Relaxed surfaces of MgIn2Se4 (I-4)

Miller indices refer to the conventional cell with roughly a = 5.8 Å, c = 11.7 Å. A slab's termination, or an adsorbate's site, needn't be the most stable one. Unless it was free, the lattice is the bulk crystal's, which may come from another functional.

A (101) slab (6 In, 3 Mg and 12 Se atoms), relaxed in r2SCAN+rVV10 with the first 7 atoms held:
21
Lattice="5.8333 0 0 -2.9167 6.4817 0 0 0 28.7784" pbc="T T F"
Se 1.583 5.949 12.379
Mg 2.917 3.857 13.079
Se 1.35 1.869 13.571
In 0 6.441 14.382
Se -1.583 4.539 15.178
In 0 2.544 15.684
Se 4.483 0.444 16.399
Se 4.373 2.047 7.034
Mg 5.572 0.281 8.233
Se 1.398 4.549 8.371
In 3.012 2.599 9.043
Se 1.423 0.749 10.078
In -0.019 5.136 10.442
Se -1.365 3.082 11.218
Se 1.553 3.312 17.656
Mg 2.937 1.27 18.246
Se -1.405 5.633 18.747
In 0.036 3.641 19.72
In 2.578 6.064 20.391
Se 4.207 1.793 20.486
Se 1.473 4.28 21.748

A (100) slab (8 In, 4 Mg and 16 Se atoms), relaxed in r2SCAN+rVV10:
28
Lattice="5.8333 0 0 0 11.5767 0 0 0 26.2567" pbc="T T F"
Se 1.438 7.074 6.98
Se 4.42 10.271 7.059
In 0.025 8.588 8.351
Mg 2.6 6.171 8.921
In 3.257 11.086 9.087
Se 4.449 1.571 10.098
Se 1.367 4.239 10.082
Se 4.336 7.433 10.25
Se 1.362 9.969 10.29
In 5.787 5.806 11.628
Mg 0.028 0.076 11.688
In 2.898 2.913 11.717
Se 1.575 7.354 12.967
Se 4.272 10.072 12.993
Se 1.341 1.566 13.29
Se 4.478 4.284 13.264
In 0.018 8.702 14.54
In 2.963 0.017 14.629
Mg 2.888 5.865 14.569
Se 4.414 1.645 16.007
Se 1.555 4.18 15.967
Se 4.301 7.36 16.159
Se 1.55 10.027 16.175
In 5.493 5.298 17.17
Mg 0.316 0.383 17.336
In 2.891 2.8 17.905
Se 4.33 4.483 19.198
Se 1.479 1.286 19.276

A (211) slab (10 In, 5 Mg and 20 Se atoms), relaxed in r2SCAN+rVV10 with the first 13 atoms held:
35
Lattice="7.1077 0 0 -0.0735 10.8889 0 0 0 26.81" pbc="T T F"
Se 4.565 9.993 11.439
In 5.874 5.436 11.624
Se 3.49 6.4 12.005
Mg 4.714 1.546 12.26
Se 2.259 2.32 12.398
Se 1.287 9.251 13.198
In 2.32 4.655 13.532
Se 6.959 5.322 13.983
In 1.16 0.765 14.169
Se 5.883 1.728 14.55
Mg 7.034 7.764 14.805
Se 4.579 8.538 14.943
Se 3.681 4.579 15.742
Se 4.823 0.851 7.581
Se 3.547 7.46 7.853
Se 1.564 3.92 8.337
Mg 6.966 1.961 8.684
In 3.801 9.645 8.941
In 3.263 2.261 9.078
Se 1.426 0.025 9.35
Mg 2.327 6.179 9.629
Se 6.988 7.006 9.873
Se 5.463 3.128 10.431
In -0.062 9.344 11.022
In 4.714 10.823 16.149
Se 2.305 0.679 16.49
In 3.464 6.982 16.747
Se 1.069 7.962 17.118
Mg 2.41 3.092 17.482
Se 7.049 3.779 17.531
In 6.63 6.178 18.127
Se 6.018 10.754 18.342
In 5.406 2.207 18.856
Se 4.538 7.116 19.069
Se 3.393 3.215 19.784

A (103) slab (8 In, 4 Mg and 16 Se atoms), relaxed in r2SCAN+rVV10 with the first 12 atoms held:
28
Lattice="5.8333 0 0 -2.9167 10.4913 0 0 0 26.4578" pbc="T T F"
In 2.917 3.955 10.811
Se 1.333 5.938 11.361
In 2.917 7.984 11.615
Se 1.35 10.044 11.86
Mg 0 1.522 12.42
Se 4.5 3.686 12.851
Se -1.35 7.403 13.607
In 0 9.581 14.029
Se 1.333 1.073 14.58
In 2.917 3.119 14.834
Se 1.35 5.179 15.078
Mg 2.917 7.148 15.638
Se 1.384 6.657 7.036
Se 4.668 0.436 7.139
In 2.539 8.638 7.907
Se 4.248 4.312 8.581
In -0.257 2.125 8.72
Mg 0.029 6.325 9.119
Se -1.354 8.531 9.602
Se 1.625 1.697 10.381
Se 1.605 9.349 16.049
Se 4.504 2.573 16.793
In 0.093 4.746 17.378
Se -1.576 6.763 17.789
In -0.296 8.982 17.786
Mg 2.645 2.409 18.58
Se 1.666 0.205 19.224
Se 1.491 4.431 19.404

A (102) slab (10 In, 5 Mg and 20 Se atoms), relaxed in r2SCAN+rVV10 with the first 7 atoms held:
35
Lattice="5.8333 0 0 0 16.4357 0 0 0 22.8731" pbc="T T F"
Se 4.267 6.114 11.279
In 0 4.045 11.442
Mg 0 8.154 11.442
Se 4.5 10.361 11.442
In 0 16.372 11.442
Se 4.483 14.154 11.455
Se 4.25 1.989 11.594
Se 4.764 6.094 6.386
Se 4.199 14.284 7.055
Se 4.249 1.928 7.196
Se 4.306 10.162 7.221
In 5.451 3.996 7.68
In 5.582 7.987 7.742
Mg 5.542 12.382 7.749
In 3.006 14.413 9.246
Se 1.315 16.388 9.222
Mg 2.907 1.983 9.309
Se 1.55 4.252 9.364
Se 1.652 7.936 9.431
In 2.862 10.256 9.433
Se 1.372 12.314 9.633
Se 1.519 12.252 13.233
Se 1.623 0.161 13.495
Se 1.544 3.857 13.507
Mg 2.9 14.384 13.457
In 2.946 6.086 13.614
In 2.964 10.025 13.563
Se 1.269 8.115 13.675
In 5.498 12.218 14.924
In 5.579 0.183 15.216
Mg 5.508 4.051 15.27
Se 4.348 6.182 15.665
Se 4.364 10.158 15.707
Se 4.307 14.384 15.663
Se 4.653 2.022 16.494
